Relaxed point defects in Cu2ZnGeSe4 (I-42m)

Each is one defect in a periodic cell, named by the atoms that it adds and removes. Nearby atoms may have rearranged, and its site needn't be the most stable one. Unless it was free, the lattice is the bulk crystal's, which may come from another functional.

Cu in place of one Ge atom (Cu13Ge5Se24Zn6, charge -3), relaxed in r2SCAN:
48
Lattice="2.7898 -8.3693 -5.5941 2.7898 8.3693 -5.5941 8.3693 -2.7898 5.5941" pbc="T T T"
Zn 5.574 0.008 -11.125
Cu 5.555 -2.769 -8.351
Se 9.757 -1.392 -7.053
Se 6.948 -4.193 -7.037
Se 4.223 -1.346 -7.036
Se 6.93 1.35 -7.037
Se 4.191 4.194 -7.038
Zn 2.86 -2.713 -5.676
Zn 8.301 2.716 -5.675
Ge 5.574 -5.551 -5.602
Cu 5.591 -0.021 -5.59
Ge 11.141 -0.026 -5.601
Zn 8.289 -2.739 -5.509
Zn 2.852 2.722 -5.488
Se 6.958 -6.941 -4.179
Se 4.203 -4.195 -4.168
Se 9.798 -4.208 -4.177
Se 4.233 1.342 -4.161
Se 9.787 1.361 -4.161
Se 6.943 -1.362 -4.15
Se 12.512 -1.358 -4.112
Se 6.953 4.203 -4.15
Se 4.22 6.936 -4.127
Cu 5.563 -8.333 -2.783
Cu 2.827 -5.581 -2.771
Cu 8.376 -5.566 -2.802
Cu 5.62 -2.794 -2.824
Cu 11.16 -2.818 -2.757
Cu 2.804 0.039 -2.809
Cu 8.373 -0.048 -2.823
Cu 5.525 2.78 -2.825
Cu 11.146 2.788 -2.793
Se 4.166 -1.428 -1.48
Se 6.998 1.415 -1.505
Se 9.728 -6.995 -1.428
Se 6.991 -4.176 -1.414
Se 9.767 -1.403 -1.427
Se 1.395 1.411 -1.421
Se 9.74 4.168 -1.422
Zn 5.581 0.014 -0.051
Ge 2.793 -2.801 -0.009
Ge 8.406 -2.802 -0.017
Ge 8.351 2.761 -0.001
Se 7.007 -1.419 1.418
Se 9.743 1.431 1.435
Se 9.75 -4.162 1.459
Cu 5.582 -2.785 2.796
Cu 8.357 0.014 2.801

Cu in place of one Ge atom (Cu13Ge5Se24Zn6, charge -2, atomic moments summing to 0.9 μB), relaxed in r2SCAN:
48
Lattice="2.7898 -8.3693 -5.5941 2.7898 8.3693 -5.5941 8.3693 -2.7898 5.5941" pbc="T T T"
Zn 5.577 0.006 -11.131
Cu 5.548 -2.772 -8.363
Se 9.761 -1.381 -7.052
Se 6.943 -4.183 -7.041
Se 4.203 -1.354 -7.041
Se 6.939 1.354 -7.033
Se 4.2 4.19 -7.037
Zn 2.846 -2.728 -5.66
Zn 8.319 2.722 -5.672
Ge 5.574 -5.565 -5.605
Cu 5.574 -0.019 -5.614
Ge 11.144 -0.022 -5.597
Ge 5.581 5.561 -5.597
Zn 8.29 -2.716 -5.52
Zn 2.864 2.709 -5.513
Se 6.966 -6.933 -4.183
Se 4.224 -4.196 -4.174
Se 9.786 -4.205 -4.183
Se 9.791 1.355 -4.157
Se 6.952 4.2 -4.152
Se 12.516 -1.355 -4.118
Se 6.925 -1.332 -4.136
Se 4.243 1.323 -4.14
Se 4.226 6.936 -4.131
Cu 5.572 -8.325 -2.793
Cu 2.836 -5.581 -2.783
Cu 8.383 -5.568 -2.798
Cu 5.619 -2.781 -2.808
Cu 11.147 -2.817 -2.771
Cu 2.798 0.038 -2.8
Cu 8.372 -0.048 -2.804
Cu 5.521 2.782 -2.816
Cu 11.149 2.782 -2.793
Cu 8.366 5.581 -2.797
Se 4.151 -1.433 -1.469
Se 7.003 1.427 -1.486
Se 9.728 -7.003 -1.429
Se 6.998 -4.169 -1.426
Se 9.76 -1.418 -1.424
Se 1.393 1.412 -1.429
Se 9.744 4.168 -1.426
Ge 8.388 -2.808 -0.003
Zn 5.579 0.005 -0.043
Ge 8.361 2.774 -0.002
Se 7.005 -1.42 1.423
Se 9.748 1.419 1.429
Se 9.745 -4.16 1.456
Cu 8.358 0.015 2.799

Zn in place of one Se atom (Cu12Ge6Se23Zn7, charge -2), relaxed in r2SCAN:
48
Lattice="2.7898 -8.3693 -5.5941 2.7898 8.3693 -5.5941 8.3693 -2.7898 5.5941" pbc="T T T"
Zn 5.594 -0.016 -11.108
Se 6.962 -1.161 -9.477
Cu 5.553 -2.708 -8.317
Zn 6.625 1.205 -7.549
Se 6.946 -4.243 -7.113
Se 9.747 -1.453 -7.111
Se 4.158 4.203 -6.98
Se 3.998 -1.545 -6.935
Ge 5.584 -5.602 -5.654
Ge 5.475 0.007 -5.738
Zn 8.279 -2.761 -5.63
Zn 2.785 2.736 -5.553
Ge 11.097 -0.132 -5.439
Ge 5.589 5.538 -5.363
Se 9.63 1.449 -4.278
Se 7.12 3.927 -4.324
Se 7.076 -6.861 -4.236
Se 4.323 -4.133 -4.204
Se 9.812 -4.147 -4.191
Se 6.881 -1.336 -4.203
Se 4.143 1.289 -4.116
Se 12.745 -1.466 -3.894
Cu 2.703 -5.21 -2.965
Cu 8.369 0.002 -2.866
Cu 5.609 2.762 -2.889
Cu 8.315 5.442 -2.88
Cu 5.839 -8.198 -2.776
Cu 8.458 -5.519 -2.786
Cu 11.062 2.7 -2.808
Cu 11.166 -2.812 -2.711
Cu 5.624 -2.727 -2.721
Cu 2.735 -0.068 -2.745
Se 7.015 -4.172 -1.47
Se 9.712 -1.403 -1.452
Se 9.636 -7.108 -1.419
Se 4.122 -1.459 -1.404
Se 1.361 1.395 -1.442
Se 7.006 1.406 -1.448
Se 9.753 4.169 -1.402
Zn 5.459 -5.953 -0.558
Zn 5.6 -0.059 -0.058
Zn 10.983 -5.713 0.029
Ge 8.357 -2.828 -0.014
Ge 8.365 2.785 0.006
Se 6.989 -1.467 1.442
Se 9.671 -4.199 1.485
Se 9.752 1.452 1.466
Cu 8.337 0.008 2.778

Zn in place of one Se atom (Cu12Ge6Se23Zn7, charge -4), loosely relaxed in r2SCAN:
48
Lattice="2.7898 -8.3693 -5.5941 2.7898 8.3693 -5.5941 8.3693 -2.7898 5.5941" pbc="T T T"
Se 6.791 -0.773 -9.249
Cu 5.169 3.066 -8.458
Cu 5.539 -2.622 -8.362
Zn 6.603 1.222 -7.57
Se 9.833 -1.464 -7.095
Se 3.957 -1.552 -6.901
Se 4.122 4.214 -6.78
Ge 5.407 0.051 -5.754
Ge 5.684 -5.475 -5.679
Zn 8.267 -2.771 -5.711
Zn 2.819 -8.296 -5.55
Ge 11.124 -0.079 -5.569
Ge 5.648 5.593 -5.139
Se 7.295 3.843 -4.479
Se 6.853 -1.35 -4.26
Se 9.723 1.37 -4.288
Se 7.193 -7.018 -4.213
Se 9.775 -4.179 -4.238
Se 12.468 -1.424 -4.072
Se 4.115 1.266 -4.077
Se 4.082 -4.205 -3.969
Cu 5.72 2.763 -3.057
Cu 8.362 -0.035 -2.898
Cu 8.375 5.392 -2.937
Cu 8.486 -5.606 -2.817
Cu 5.567 -2.778 -2.788
Cu 11.094 -2.868 -2.713
Cu 2.734 -0.108 -2.678
Cu 11.112 2.626 -2.742
Cu 5.938 -8.003 -2.506
Se 4.404 4.32 -1.833
Se 7.074 -4.161 -1.567
Se 1.312 1.367 -1.496
Se 7.009 1.391 -1.507
Se 9.74 -7.072 -1.369
Se 4.14 -1.501 -1.381
Se 9.692 -1.414 -1.419
Se 9.764 4.134 -1.385
Zn 5.606 -6.044 -0.687
Zn 5.592 -0.089 -0.102
Ge 8.354 -2.877 0.002
Ge 8.342 2.756 -0.022
Zn 11.094 -0.061 0.109
Zn 11.041 -5.718 0.202
Se 6.982 -1.468 1.384
Se 9.661 -4.229 1.53
Se 9.715 1.488 1.509
Cu 8.32 -0.024 2.747

Zn in place of one Ge atom (Cu12Ge5Se24Zn7, charge -2), relaxed in r2SCAN:
48
Lattice="2.7898 -8.3693 -5.5941 2.7898 8.3693 -5.5941 8.3693 -2.7898 5.5941" pbc="T T T"
Zn 5.575 0.004 -11.132
Cu 5.561 -2.786 -8.379
Se 4.187 -1.377 -7.062
Se 9.77 -1.387 -7.051
Se 6.965 1.387 -7.05
Se 6.94 -4.196 -7.037
Se 4.193 4.202 -7.041
Zn 2.837 -2.743 -5.651
Ge 5.572 -5.563 -5.602
Zn 5.576 -0.005 -5.592
Ge 11.146 -0.024 -5.602
Zn 8.344 2.735 -5.642
Ge 5.582 5.563 -5.6
Zn 8.31 -2.76 -5.541
Zn 2.833 2.734 -5.53
Se 6.957 -6.94 -4.177
Se 4.213 -4.198 -4.166
Se 9.792 -4.219 -4.178
Se 9.804 1.352 -4.15
Se 6.959 4.21 -4.152
Se 6.97 -1.377 -4.138
Se 12.511 -1.354 -4.12
Se 4.204 1.382 -4.13
Se 4.228 6.931 -4.132
Cu 5.572 -8.346 -2.793
Cu 2.812 -5.57 -2.785
Cu 8.376 -5.574 -2.801
Cu 5.605 -2.789 -2.805
Cu 11.141 -2.803 -2.786
Cu 2.791 0.029 -2.792
Cu 8.377 -0.019 -2.8
Cu 5.552 2.8 -2.803
Cu 11.149 2.796 -2.793
Se 4.154 -1.43 -1.468
Se 6.997 1.422 -1.483
Se 9.726 -7.006 -1.433
Se 7 -4.17 -1.426
Se 9.748 -1.417 -1.428
Se 1.391 1.412 -1.423
Se 9.739 4.165 -1.423
Ge 8.393 -2.806 -0.008
Zn 5.578 0.005 -0.037
Ge 8.355 2.767 -0.002
Se 7.011 -1.424 1.421
Se 9.737 1.42 1.424
Se 9.747 -4.158 1.455
Cu 5.589 -2.785 2.796
Cu 8.361 0.009 2.798

Zn in place of one Ge atom (Cu12Ge5Se24Zn7, charge -1, atomic moments summing to 0.9 μB), relaxed in r2SCAN:
48
Lattice="2.7898 -8.3693 -5.5941 2.7898 8.3693 -5.5941 8.3693 -2.7898 5.5941" pbc="T T T"
Zn 5.576 0.007 -11.138
Cu 5.553 -2.792 -8.384
Se 4.188 -1.384 -7.058
Se 6.938 -4.185 -7.039
Se 9.767 -1.379 -7.046
Se 6.971 1.39 -7.044
Se 4.201 4.196 -7.041
Ge 5.565 -5.572 -5.599
Zn 2.819 -2.757 -5.647
Zn 5.588 -0.003 -5.597
Ge 11.146 -0.02 -5.599
Zn 8.351 2.746 -5.637
Ge 5.583 5.561 -5.601
Zn 8.32 -2.754 -5.543
Zn 2.838 2.742 -5.534
Se 6.962 -6.931 -4.182
Se 4.219 -4.195 -4.171
Se 9.791 -4.223 -4.179
Se 6.969 -1.38 -4.13
Se 12.511 -1.357 -4.124
Se 4.203 1.377 -4.127
Se 9.803 1.351 -4.148
Se 6.956 4.214 -4.149
Se 4.229 6.933 -4.139
Cu 5.576 -8.34 -2.799
Cu 2.818 -5.579 -2.792
Cu 8.377 -5.573 -2.795
Cu 5.601 -2.785 -2.799
Cu 11.14 -2.813 -2.78
Cu 2.792 0.029 -2.791
Cu 8.373 -0.028 -2.79
Cu 5.54 2.797 -2.801
Cu 11.153 2.789 -2.793
Se 4.147 -1.432 -1.468
Se 6.998 1.429 -1.476
Se 9.722 -7.012 -1.438
Se 7 -4.167 -1.432
Se 9.756 -1.42 -1.425
Se 1.392 1.413 -1.43
Se 9.746 4.172 -1.432
Ge 8.382 -2.812 -0.002
Zn 5.572 -0.004 -0.033
Ge 8.368 2.782 -0.01
Se 7.012 -1.421 1.42
Se 9.728 1.418 1.422
Se 9.747 -4.156 1.451
Cu 5.583 -2.781 2.797
Cu 8.36 0.008 2.8

Ge in place of one Se atom (Cu12Ge7Se23Zn6, charge -2), relaxed in r2SCAN:
48
Lattice="2.7898 -8.3693 -5.5941 2.7898 8.3693 -5.5941 8.3693 -2.7898 5.5941" pbc="T T T"
Zn 5.585 0.009 -11.072
Cu 5.586 -2.749 -8.371
Cu 5.556 2.868 -8.303
Ge 6.988 1.411 -7.281
Se 9.788 -1.465 -7.081
Se 4.106 4.236 -7.078
Se 6.937 -4.233 -7.046
Se 4.166 -1.402 -7.001
Ge 5.701 0.09 -5.76
Zn 8.268 2.682 -5.693
Ge 5.57 -5.587 -5.583
Zn 8.324 -2.771 -5.581
Ge 11.115 -0.075 -5.571
Zn 2.822 2.752 -5.584
Ge 5.536 5.532 -5.566
Se 6.988 -6.941 -4.169
Se 4.204 -4.201 -4.158
Se 9.802 -4.202 -4.152
Se 6.916 -1.377 -4.156
Se 4.22 1.315 -4.176
Se 9.78 1.378 -4.172
Se 6.972 4.186 -4.151
Se 12.583 -1.304 -4.071
Se 4.272 6.992 -4.077
Cu 8.379 -5.558 -2.779
Cu 5.57 -2.792 -2.778
Cu 11.196 -2.784 -2.8
Cu 2.793 -0.002 -2.777
Cu 8.376 -0.013 -2.838
Cu 5.564 2.769 -2.83
Cu 5.654 -8.378 -2.744
Se 9.748 -1.413 -1.459
Se 7.019 1.42 -1.468
Se 9.697 -7.036 -1.432
Se 6.996 -4.156 -1.422
Se 4.14 -1.436 -1.431
Se 1.398 1.399 -1.418
Se 9.753 4.19 -1.383
Zn 11.133 -5.602 -0.022
Ge 8.387 -2.793 -0.035
Zn 5.583 0 -0.033
Ge 8.374 2.781 0.011
Se 9.732 -4.147 1.442
Se 7.029 -1.417 1.419
Se 9.757 1.428 1.454
Cu 8.308 -5.523 2.764
Cu 5.631 -2.813 2.752
Cu 8.371 0.007 2.814

Ge in place of one Se atom (Cu12Ge7Se23Zn6, charge -1, atomic moments summing to 0.7 μB), relaxed in r2SCAN:
48
Lattice="2.7898 -8.3693 -5.5941 2.7898 8.3693 -5.5941 8.3693 -2.7898 5.5941" pbc="T T T"
Zn 5.586 0.004 -11.138
Cu 5.576 -2.758 -8.364
Ge 6.994 1.419 -7.229
Se 6.943 -4.225 -7.052
Se 9.732 -1.389 -7.056
Se 4.193 4.173 -7.051
Se 4.171 -1.399 -6.997
Ge 5.664 0.072 -5.708
Zn 8.286 2.694 -5.66
Ge 5.574 -5.585 -5.609
Zn 8.313 -2.788 -5.559
Ge 11.116 -0.025 -5.581
Zn 2.808 2.747 -5.56
Ge 5.581 5.536 -5.577
Se 6.995 -6.91 -4.179
Se 4.242 -4.189 -4.172
Se 9.808 -4.201 -4.155
Se 4.221 1.319 -4.157
Se 6.916 -1.358 -4.148
Se 12.525 -1.355 -4.137
Se 9.797 1.378 -4.147
Se 6.971 4.206 -4.135
Se 4.235 6.945 -4.135
Cu 5.635 -8.36 -2.861
Cu 2.779 -5.53 -2.848
Cu 8.382 -5.538 -2.772
Cu 5.596 -2.788 -2.763
Cu 11.177 -2.79 -2.771
Cu 2.793 -0.009 -2.78
Cu 8.38 -0.009 -2.819
Cu 5.568 2.777 -2.827
Cu 11.149 2.79 -2.778
Cu 8.371 5.59 -2.783
Se 7.005 1.417 -1.465
Se 9.702 -7.025 -1.438
Se 6.999 -4.159 -1.401
Se 4.151 -1.436 -1.435
Se 9.741 -1.411 -1.438
Se 1.403 1.408 -1.442
Se 9.743 4.17 -1.423
Zn 11.128 -5.593 -0.016
Ge 8.383 -2.798 -0.008
Zn 5.598 -0.011 -0.02
Ge 8.366 2.776 0.004
Se 7.016 -1.428 1.44
Se 9.733 -4.159 1.457
Se 9.75 1.433 1.45
Cu 8.364 0.01 2.803

Ge in place of one Cu atom (Cu11Ge7Se24Zn6, charge +3), loosely relaxed in r2SCAN:
48
Lattice="2.7898 -8.3693 -5.5941 2.7898 8.3693 -5.5941 8.3693 -2.7898 5.5941" pbc="T T T"
Cu 5.595 -2.807 -8.382
Se 9.782 -1.373 -7.056
Se 6.935 -4.216 -7.025
Se 4.199 -1.424 -7.047
Se 6.965 1.334 -7.031
Se 4.169 4.233 -7.042
Ge 5.641 -5.678 -5.639
Zn 8.377 -2.809 -5.595
Ge 5.471 -0.07 -5.538
Se 9.833 -4.194 -4.169
Se 6.936 -1.37 -4.161
Se 9.733 1.34 -4.156
Se 6.997 -6.935 -4.133
Se 4.258 -4.171 -4.141
Se 12.478 -1.407 -4.146
Se 4.207 1.377 -4.129
Se 6.959 4.194 -4.113
Se 4.241 6.894 -4.143
Cu 11.103 2.771 -2.856
Cu 5.597 -8.362 -2.849
Ge 2.779 -5.573 -2.799
Cu 8.421 -5.545 -2.809
Cu 2.763 0.027 -2.793
Cu 8.326 -0.019 -2.777
Cu 5.571 2.793 -2.766
Cu 11.156 -2.823 -2.737
Cu 5.582 -2.746 -2.738
Se 9.753 -7.002 -1.478
Se 7.022 -4.153 -1.468
Se 9.708 -1.436 -1.458
Se 1.384 1.431 -1.454
Se 4.154 -1.366 -1.447
Se 6.999 1.431 -1.448
Se 9.752 4.154 -1.441
Ge 8.304 -8.29 -0.075
Zn 5.645 -5.476 0.032
Zn 11.049 -5.526 -0.02
Ge 2.915 -2.751 0.043
Ge 8.355 -2.789 0.007
Zn 0.09 -0.079 -0.036
Zn 11.076 -0.09 0.039
Zn 5.63 0.002 0.012
Ge 8.382 2.775 -0.01
Se 7.011 -1.434 1.448
Se 9.762 1.438 1.436
Se 9.716 -4.138 1.461
Cu 8.377 0.014 2.747
Cu 5.598 -2.793 2.803

Ge in place of one Cu atom (Cu11Ge7Se24Zn6, charge +2, atomic moments summing to 0.7 μB), relaxed in r2SCAN:
48
Lattice="2.7898 -8.3693 -5.5941 2.7898 8.3693 -5.5941 8.3693 -2.7898 5.5941" pbc="T T T"
Cu 5.599 -2.788 -8.386
Se 6.973 -4.204 -7.068
Se 4.208 -1.382 -7.065
Se 9.772 -1.363 -7.066
Se 7.012 1.276 -6.946
Se 4.082 4.287 -6.935
Ge 5.65 -5.633 -5.673
Zn 8.381 -2.796 -5.601
Ge 5.516 -0.075 -5.53
Se 4.327 -4.112 -4.271
Se 6.978 -6.93 -4.159
Se 9.807 -4.207 -4.168
Se 12.432 -1.447 -4.224
Se 6.962 -1.379 -4.134
Se 9.779 1.34 -4.128
Se 4.224 1.357 -4.119
Se 6.954 4.213 -4.118
Se 4.222 6.941 -4.146
Cu 5.598 -8.352 -2.855
Cu 8.393 -5.554 -2.814
Ge 2.786 -5.545 -2.796
Cu 2.784 -0.004 -2.788
Cu 8.36 -0.013 -2.769
Cu 5.601 2.779 -2.783
Cu 5.599 -2.777 -2.743
Cu 11.124 -2.808 -2.75
Se 9.728 -7.009 -1.483
Se 1.409 1.427 -1.476
Se 7.002 -4.183 -1.445
Se 4.153 -1.414 -1.446
Se 9.714 -1.436 -1.426
Se 7.004 1.415 -1.442
Se 9.727 4.161 -1.446
Ge 8.31 -8.319 -0.065
Zn 11.079 -5.533 -0.071
Zn 0.063 -0.048 -0.058
Ge 2.852 -2.76 0.048
Ge 8.351 -2.809 0.009
Zn 5.611 -0.015 0.005
Ge 8.372 2.774 -0.002
Zn 5.628 -5.527 0.063
Zn 11.074 -0.076 0.09
Se 9.738 -4.153 1.443
Se 7.011 -1.439 1.446
Se 9.733 1.447 1.471
Cu 8.331 -5.56 2.755
Cu 5.589 -2.775 2.809
Cu 8.362 0.002 2.769

Ge in place of one Zn atom (Cu12Ge7Se24Zn5, charge +2), relaxed in r2SCAN:
48
Lattice="2.7898 -8.3693 -5.5941 2.7898 8.3693 -5.5941 8.3693 -2.7898 5.5941" pbc="T T T"
Cu 5.581 -2.773 -8.366
Cu 5.585 2.785 -8.371
Se 9.771 -1.384 -7.063
Se 6.931 -4.226 -7.046
Se 4.201 -1.36 -7.042
Se 6.939 1.367 -7.016
Se 4.187 4.196 -7.047
Zn 2.797 -2.779 -5.599
Zn 8.341 -2.791 -5.588
Ge 5.576 -0.022 -5.582
Zn 2.799 2.748 -5.577
Ge 5.598 -5.554 -5.536
Se 6.962 -6.945 -4.147
Se 4.203 -4.209 -4.14
Se 9.789 -4.206 -4.146
Se 6.945 -1.369 -4.141
Se 12.536 -1.371 -4.145
Se 9.805 1.345 -4.14
Se 4.227 1.351 -4.132
Se 6.941 4.216 -4.133
Se 4.214 6.945 -4.14
Cu 5.564 -8.35 -2.792
Cu 8.376 -5.571 -2.784
Cu 5.569 -2.782 -2.79
Cu 11.156 -2.78 -2.793
Cu 2.778 -0.01 -2.801
Cu 8.366 -0.005 -2.793
Cu 5.571 2.789 -2.786
Se 9.75 -6.996 -1.462
Se 6.986 -4.164 -1.457
Se 4.159 -1.409 -1.455
Se 9.738 -1.417 -1.452
Se 1.398 1.402 -1.466
Se 7.008 1.429 -1.467
Se 9.725 4.153 -1.465
Ge 8.336 -8.337 -0.068
Ge 2.836 -2.834 -0.056
Zn 5.595 -5.577 0.006
Ge 8.376 -2.814 -0.027
Zn 5.599 -0.004 -0.007
Ge 11.148 5.564 -0.004
Ge 8.326 2.737 0.059
Se 9.736 -4.158 1.432
Se 7.03 -1.431 1.413
Se 9.761 1.417 1.464
Cu 8.366 -5.566 2.792
Cu 5.597 -2.764 2.782
Cu 8.364 -0.01 2.787

Zn in place of one Cu atom (Cu31Ge16Se64Zn17, charge +1), relaxed in r2SCAN:
128
Lattice="11.1591 11.1591 0 -11.1591 11.1591 0 0 11.1591 11.1881" pbc="T T T"
Ge 2.789 8.382 0
Ge 8.372 8.373 0
Zn -5.57 11.151 0
Zn -0.001 11.162 0.004
Zn 5.573 11.162 0
Ge -2.787 13.951 0.003
Ge 2.79 13.96 0
Zn -5.573 16.74 0.004
Zn 0.003 16.738 0.004
Se 1.444 4.194 1.404
Se -1.434 7.015 1.444
Se 4.153 7.002 1.439
Se 1.419 9.736 1.447
Se 6.997 9.735 1.441
Se 9.71 12.542 1.406
Se -6.997 12.578 1.447
Se -1.427 12.579 1.444
Se 4.148 12.579 1.439
Se -4.159 15.312 1.443
Se 1.416 15.309 1.446
Se -1.431 18.156 1.443
Se 4.151 18.157 1.447
Se 1.42 20.876 1.444
Se -4.162 9.731 1.452
Se 6.983 15.313 1.452
Cu -2.806 5.591 2.774
Cu -0.002 8.382 2.798
Cu 5.58 8.371 2.798
Cu -8.354 11.144 2.773
Cu -2.785 11.159 2.795
Cu 2.79 11.162 2.797
Zn -11.156 13.946 2.796
Cu -5.568 13.948 2.799
Cu -0.002 13.948 2.799
Cu 5.565 13.946 2.801
Cu -2.787 16.734 2.798
Cu 2.788 16.734 2.795
Cu -8.353 16.757 2.818
Cu -0.002 19.514 2.799
Cu 5.578 19.525 2.802
Cu -2.799 22.302 2.818
Se 1.375 6.956 4.14
Se 4.218 9.791 4.146
Se -4.203 12.52 4.146
Se 1.373 12.525 4.146
Se 6.939 12.518 4.149
Se -6.925 15.376 4.148
Se -1.362 15.367 4.15
Se 4.214 15.369 4.15
Se -4.205 18.103 4.143
Se 1.374 18.098 4.149
Se -1.364 20.936 4.147
Se -1.361 9.794 4.154
Se 9.757 15.389 4.186
Se 6.956 18.104 4.152
Se 4.215 20.947 4.151
Se 1.411 23.656 4.185
Zn -2.787 8.379 5.592
Zn 2.8 8.381 5.595
Ge -5.577 11.166 5.589
Ge 0.005 11.168 5.59
Zn 2.787 13.948 5.59
Zn -8.319 13.988 5.618
Zn -2.789 13.953 5.59
Ge -0.004 16.744 5.589
Ge 5.575 16.743 5.589
Ge -11.121 16.767 5.614
Ge -5.571 16.757 5.599
Zn -2.799 19.521 5.597
Zn 2.787 19.524 5.589
Ge -5.586 22.313 5.598
Ge -0.042 22.303 5.618
Zn -2.835 25.071 5.625
Se 1.359 9.786 7.033
Se -1.374 12.521 7.032
Se 4.209 12.524 7.035
Se -4.218 15.369 7.034
Se 1.363 15.373 7.03
Se 6.938 15.375 7.043
Se -6.956 18.103 7.039
Se -1.369 18.106 7.037
Se 4.209 18.103 7.037
Se 9.785 18.09 7.036
Se -4.217 20.948 7.038
Se 6.937 20.949 7.035
Se 1.36 20.958 7.033
Se 4.208 23.676 7.045
Se 1.367 26.521 7.047
Se -1.379 23.687 7.06
Cu -2.793 11.158 8.385
Cu -5.575 13.945 8.389
Cu 0.002 13.948 8.372
Cu 5.576 13.951 8.395
Cu -2.794 16.744 8.382
Cu 2.788 16.74 8.385
Cu -11.159 19.52 8.386
Cu -5.578 19.526 8.391
Cu 0.004 19.531 8.39
Cu 5.581 19.527 8.389
Cu -8.366 22.309 8.382
Cu -2.8 22.313 8.406
Cu 2.787 22.317 8.399
Cu 0.003 25.108 8.408
Cu -2.792 27.897 8.402
Cu 2.794 27.897 8.402
Se 1.424 12.573 9.726
Se -1.411 15.316 9.725
Se 4.153 15.316 9.745
Se -4.153 18.155 9.745
Se 1.434 18.161 9.74
Se 7.006 18.161 9.746
Se -6.993 20.894 9.742
Se -1.415 20.891 9.746
Se 4.164 20.89 9.739
Se 9.74 20.889 9.732
Se 7.015 23.738 9.746
Se -1.418 26.473 9.749
Se 4.169 26.468 9.742
Se 1.428 29.317 9.748
Se -4.157 23.742 9.75
Se 1.43 23.737 9.752
Ge -2.814 13.993 11.163
Zn -5.588 16.747 11.185
Zn -0.041 16.786 11.157
Ge -8.356 19.526 11.181
Ge -2.801 19.542 11.181
Zn -11.12 22.273 11.155
Ge -8.347 25.074 11.161

Cu in place of one Zn atom (Cu33Ge16Se64Zn15, charge -1), relaxed in r2SCAN:
128
Lattice="11.1591 11.1591 0 -11.1591 11.1591 0 0 11.1591 11.1881" pbc="T T T"
Zn -0.001 5.562 0.001
Zn 5.581 5.583 -0.001
Ge -2.791 8.374 0.003
Zn -5.597 11.159 -0.001
Zn -0.001 11.16 0.001
Zn 5.595 11.161 0.004
Ge 8.39 13.932 0.038
Ge 2.79 13.956 0.004
Zn 5.579 16.74 0.004
Zn 0 16.755 0.002
Ge 2.765 19.558 0.041
Cu 0.002 22.318 0.004
Se 1.423 4.144 1.438
Se -1.428 6.997 1.443
Se 4.149 7.003 1.444
Se -4.166 9.733 1.447
Se 1.415 9.733 1.448
Se 7.006 9.727 1.437
Se 9.766 12.55 1.408
Se -7.015 12.583 1.436
Se -1.431 12.58 1.443
Se 4.152 12.579 1.445
Se -4.163 15.31 1.448
Se 1.415 15.314 1.448
Se 6.99 15.319 1.443
Se -1.433 18.167 1.434
Se 4.159 18.152 1.443
Se 1.389 20.923 1.42
Cu 2.788 5.574 2.791
Cu -0.002 8.366 2.806
Cu 5.584 8.372 2.794
Cu -2.792 11.158 2.802
Cu 2.792 11.157 2.803
Cu 8.39 11.171 2.768
Cu -5.588 13.943 2.795
Cu -0.004 13.95 2.805
Cu 5.584 13.946 2.804
Cu 11.142 13.934 2.775
Cu -2.787 16.744 2.789
Cu 2.792 16.74 2.801
Cu 8.37 16.735 2.8
Cu 0.013 19.541 2.776
Cu 5.576 19.525 2.805
Cu 2.778 22.299 2.78
Se 6.968 12.514 4.136
Se 9.803 15.36 4.143
Se -4.205 18.105 4.147
Se 1.367 18.111 4.14
Se -1.361 20.948 4.142
Se 4.214 20.952 4.149
Se 1.373 23.682 4.14
Se 1.377 6.942 4.154
Se -1.362 9.792 4.158
Se 4.221 9.787 4.156
Se -4.208 12.526 4.154
Se 1.375 12.526 4.155
Se -6.943 15.369 4.151
Se -1.365 15.373 4.155
Se 4.216 15.365 4.158
Se 6.958 18.105 4.156
Zn 2.785 8.379 5.601
Ge -5.58 11.158 5.595
Ge 0.002 11.168 5.606
Ge 5.579 11.179 5.594
Zn -2.783 13.947 5.602
Zn 2.793 13.951 5.609
Zn 8.368 13.951 5.583
Ge -5.58 16.747 5.594
Ge 0.011 16.744 5.595
Ge 5.58 16.745 5.595
Ge 11.147 16.746 5.594
Zn -2.785 19.538 5.591
Zn 2.788 19.53 5.586
Zn 8.371 19.532 5.605
Ge -0.002 22.326 5.582
Zn 2.782 25.107 5.59
Se 1.36 9.793 7.049
Se -4.22 15.369 7.039
Se 1.356 15.361 7.049
Se 6.944 15.368 7.034
Se -6.954 18.102 7.043
Se -1.376 18.098 7.037
Se 4.204 18.105 7.036
Se -4.224 20.947 7.036
Se 1.359 20.95 7.033
Se 6.945 20.957 7.043
Se -1.375 23.682 7.036
Se 4.208 23.684 7.037
Se 1.362 26.534 7.036
Se -1.372 12.524 7.051
Se 4.194 12.514 7.056
Se 9.794 18.114 7.051
Cu 2.77 11.174 8.426
Cu 0.02 13.933 8.418
Cu 5.577 13.949 8.39
Cu -2.789 16.73 8.402
Cu 2.79 16.735 8.395
Cu 8.369 16.744 8.392
Cu -5.585 19.529 8.401
Cu 0 19.524 8.388
Cu 5.585 19.529 8.39
Cu 11.145 19.549 8.421
Cu -2.795 22.316 8.392
Cu 2.789 22.318 8.392
Cu 8.378 22.308 8.417
Cu 0.001 25.109 8.388
Cu 5.583 25.105 8.399
Cu 2.783 27.904 8.403
Se 4.171 15.32 9.749
Se -4.151 18.159 9.746
Se 1.426 18.156 9.748
Se 7 18.153 9.75
Se -1.416 20.892 9.743
Se 4.165 20.895 9.744
Se -4.156 23.736 9.747
Se 1.426 23.738 9.748
Se -1.415 26.475 9.743
Se 4.16 26.472 9.743
Se 1.393 12.548 9.785
Se -1.423 15.303 9.753
Se -7.006 20.886 9.755
Se 9.769 20.928 9.773
Se 7.012 23.744 9.756
Se 1.43 29.327 9.757
Ge 8.395 19.559 11.15
Ge 2.769 13.931 11.152
Ge 2.79 19.535 11.186
Ge -2.793 25.116 11.184
